Relaxed surfaces of MnGe3O8 (Immm)

Miller indices refer to the conventional cell with roughly a = 5.7 Å, b = 6.2 Å, c = 6.2 Å. A slab's termination, or an adsorbate's site, needn't be the most stable one. Unless it was free, the lattice is the bulk crystal's, which may come from another functional.

A (001) slab (12 Ge, 4 Mn and 32 O atoms), relaxed in r2SCAN:
48
Lattice="5.7502 0 0 0 6.2331 0 0 0 26.0299" pbc="T T F"
O 0 0 7.086
O 2.875 0 7.059
Ge 1.452 0 8.144
Ge 4.298 0 8.144
O 1.418 1.956 8.223
O 4.332 1.956 8.223
O 1.418 4.277 8.223
O 4.332 4.277 8.223
Ge 0 3.117 8.516
Mn 2.875 3.117 8.458
O 0 0 9.515
O 2.875 0 9.495
O 0 3.117 10.31
O 2.875 3.117 10.25
Mn 0 0 11.342
Ge 2.875 0 11.345
O 1.441 1.221 11.429
O 4.309 1.221 11.429
O 1.441 5.012 11.429
O 4.309 5.012 11.429
Ge 1.432 3.117 11.545
Ge 4.319 3.117 11.545
O 0 3.117 12.724
O 2.875 3.117 12.679
O 2.875 0 13.306
O 0 0 13.351
Ge 1.444 0 14.484
Ge 4.307 0 14.484
O 1.434 1.896 14.6
O 4.316 1.896 14.6
O 1.434 4.337 14.6
O 4.316 4.337 14.6
Ge 0 3.117 14.685
Mn 2.875 3.117 14.688
O 2.875 0 15.72
O 0 0 15.78
O 0 3.117 16.535
O 2.875 3.117 16.515
Ge 2.875 0 17.514
Mn 0 0 17.572
O 1.458 1.16 17.806
O 4.293 1.16 17.806
O 1.458 5.073 17.806
O 4.293 5.073 17.806
Ge 1.423 3.117 17.886
Ge 4.327 3.117 17.886
O 2.875 3.117 18.944
O 0 3.117 18.971

A (011) slab (18 Ge, 6 Mn and 48 O atoms), relaxed in r2SCAN with the first 32 atoms held:
72
Lattice="5.7502 0 0 0 8.8077 0 0 0 26.999" pbc="T T F"
O 1.433 3.548 11.051
O 4.317 3.548 11.051
O 1.442 7.952 11.051
O 4.308 7.952 11.051
O 0 1.346 11.545
O 2.875 1.345 11.544
O 0 5.749 11.544
O 2.875 5.75 11.545
Ge 1.441 2.198 12.399
Ge 4.309 2.198 12.399
Ge 1.434 6.602 12.399
Ge 4.317 6.602 12.399
O 0 3.05 13.252
O 2.875 3.052 13.253
O 0 7.456 13.253
O 2.875 7.454 13.252
O 1.433 0.849 13.746
O 4.317 0.849 13.746
O 1.442 5.253 13.746
O 4.308 5.253 13.746
Mn 0 4.397 14.601
Ge 2.875 4.397 14.601
Ge 0 8.8 14.601
Mn 2.875 8.8 14.601
O 1.442 3.541 15.455
O 4.308 3.541 15.455
O 1.433 7.944 15.455
O 4.317 7.944 15.455
O 0 1.338 15.948
O 2.875 1.339 15.949
O 0 5.743 15.949
O 2.875 5.742 15.948
O 0 1.589 7.022
O 2.875 1.611 7.025
O 0 6.014 7.025
O 2.875 5.993 7.022
Ge 1.43 2.108 8.002
Ge 4.32 2.108 8.002
Ge 1.445 6.512 8.002
Ge 4.305 6.512 8.002
O 0 3.181 8.777
O 2.875 3.175 8.785
O 0 7.579 8.785
O 2.875 7.585 8.777
O 1.442 0.892 9.365
O 4.308 0.892 9.365
O 1.433 5.296 9.365
O 4.318 5.296 9.365
Ge 0 4.396 10.202
Mn 2.875 4.395 10.194
Mn 0 8.799 10.194
Ge 2.875 8.8 10.202
Ge 1.437 2.183 16.803
Ge 4.313 2.183 16.803
Ge 1.438 6.587 16.803
Ge 4.313 6.587 16.803
O 0 3.082 17.614
O 2.875 3.131 17.617
O 0 7.535 17.617
O 2.875 7.486 17.614
O 1.474 0.981 18.217
O 4.276 0.981 18.217
O 1.401 5.385 18.217
O 4.349 5.385 18.217
Ge 0 4.326 18.942
Ge 2.875 8.73 18.942
Mn 2.875 4.335 18.993
Mn 0 8.739 18.993
O 1.444 3.754 19.909
O 4.307 3.754 19.909
O 1.431 8.158 19.909
O 4.319 8.158 19.909

A (013) slab (36 Ge, 12 Mn and 96 O atoms), relaxed in r2SCAN:
144
Lattice="5.7502 0 0 0 19.7075 0 0 0 28.821" pbc="T T F"
O 1.436 14.885 6.975
O 4.315 14.885 6.975
O 0 10.539 7.287
O 2.875 10.509 7.327
Mn 0 13.993 7.581
Ge 2.875 13.956 7.619
O 1.473 12.748 7.944
O 4.277 12.748 7.944
Ge 1.423 10.882 8.31
Ge 4.327 10.882 8.31
O 1.451 8.977 8.991
O 4.299 8.977 8.991
O 0 4.529 9.246
O 2.875 4.535 9.273
O 0 14.68 9.329
O 2.875 14.695 9.358
Mn 0 7.952 9.578
Ge 2.875 7.969 9.623
O 0 11.188 9.643
O 1.459 6.763 9.725
O 4.291 6.763 9.725
O 2.875 11.177 9.671
Ge 1.423 4.88 10.27
Ge 4.327 4.88 10.27
Ge 1.438 14.669 10.596
Ge 4.312 14.669 10.596
O 1.457 3.043 10.98
O 4.293 3.043 10.98
O 1.43 12.94 11.044
O 4.32 12.94 11.044
O 0 18.255 11.235
O 0 8.486 11.3
O 2.875 18.258 11.271
O 2.875 8.495 11.352
Ge 0 11.717 11.385
Mn 2.875 11.726 11.378
Mn 0 1.998 11.544
O 1.458 0.815 11.646
O 4.292 0.815 11.646
Ge 2.875 2.013 11.598
O 0 5.299 11.558
O 2.875 5.302 11.579
O 0 15.265 11.584
O 2.875 15.256 11.617
O 1.442 10.634 11.848
O 4.308 10.634 11.848
Ge 1.422 18.637 12.267
Ge 4.328 18.637 12.267
Ge 1.444 8.853 12.533
Ge 4.306 8.853 12.533
O 1.434 7.04 13.018
O 4.316 7.04 13.018
O 1.44 16.905 13.139
O 4.31 16.905 13.139
O 0 12.39 13.206
O 0 2.549 13.257
O 2.875 2.562 13.32
Ge 0 5.855 13.317
Mn 2.875 5.856 13.313
O 2.875 12.397 13.26
O 0 19.185 13.48
O 2.875 19.179 13.515
O 0 9.239 13.603
O 2.875 9.247 13.649
Mn 0 15.802 13.558
Ge 2.875 15.805 13.575
O 1.435 4.727 13.779
O 4.315 4.727 13.779
O 1.45 14.577 13.777
O 4.3 14.577 13.777
Ge 1.435 12.783 14.338
Ge 4.315 12.783 14.338
Ge 1.44 2.966 14.483
Ge 4.31 2.966 14.483
O 1.425 1.172 15.043
O 4.325 1.172 15.043
O 1.44 11.022 15.042
O 4.31 11.022 15.042
O 0 6.502 15.173
O 2.875 6.51 15.218
Ge 0 19.651 15.245
O 0 16.278 15.305
O 2.875 16.272 15.341
Mn 2.875 19.654 15.263
Mn 0 9.893 15.508
Ge 2.875 9.894 15.505
O 0 13.187 15.501
O 0 3.352 15.561
O 2.875 3.359 15.615
O 2.875 13.2 15.564
O 1.435 18.552 15.681
O 4.315 18.552 15.681
O 1.441 8.709 15.804
O 4.309 8.709 15.804
Ge 1.431 6.896 16.288
Ge 4.319 6.896 16.288
Ge 1.453 16.819 16.553
Ge 4.297 16.819 16.553
O 1.433 5.115 16.973
O 4.317 5.115 16.973
O 0 0.493 17.204
O 2.875 0.484 17.237
O 0 10.446 17.243
Ge 0 13.735 17.223
O 1.417 14.934 17.175
O 4.333 14.934 17.175
O 2.875 10.449 17.264
Mn 2.875 13.75 17.277
Mn 0 4.023 17.443
Ge 2.875 4.032 17.436
O 0 7.254 17.47
O 2.875 7.263 17.522
O 0 17.198 17.55
O 2.875 17.201 17.586
O 1.445 2.808 17.777
O 4.305 2.808 17.777
O 1.418 12.705 17.841
O 4.332 12.705 17.841
Ge 1.437 1.079 18.225
Ge 4.313 1.079 18.225
Ge 1.452 10.868 18.551
Ge 4.298 10.868 18.551
O 0 4.571 19.15
O 1.416 8.985 19.097
O 4.334 8.985 19.097
O 2.875 4.56 19.179
Ge 0 7.78 19.198
Mn 2.875 7.797 19.244
O 0 1.054 19.463
O 2.875 1.068 19.492
O 0 11.214 19.548
O 2.875 11.219 19.576
O 1.424 6.771 19.83
O 4.326 6.771 19.83
Ge 1.452 4.866 20.512
Ge 4.299 4.866 20.512
O 1.402 3.001 20.877
O 4.348 3.001 20.877
Ge 0 1.792 21.202
Mn 2.875 1.755 21.24
O 0 5.239 21.494
O 2.875 5.21 21.534
O 1.439 0.863 21.846
O 4.311 0.863 21.846
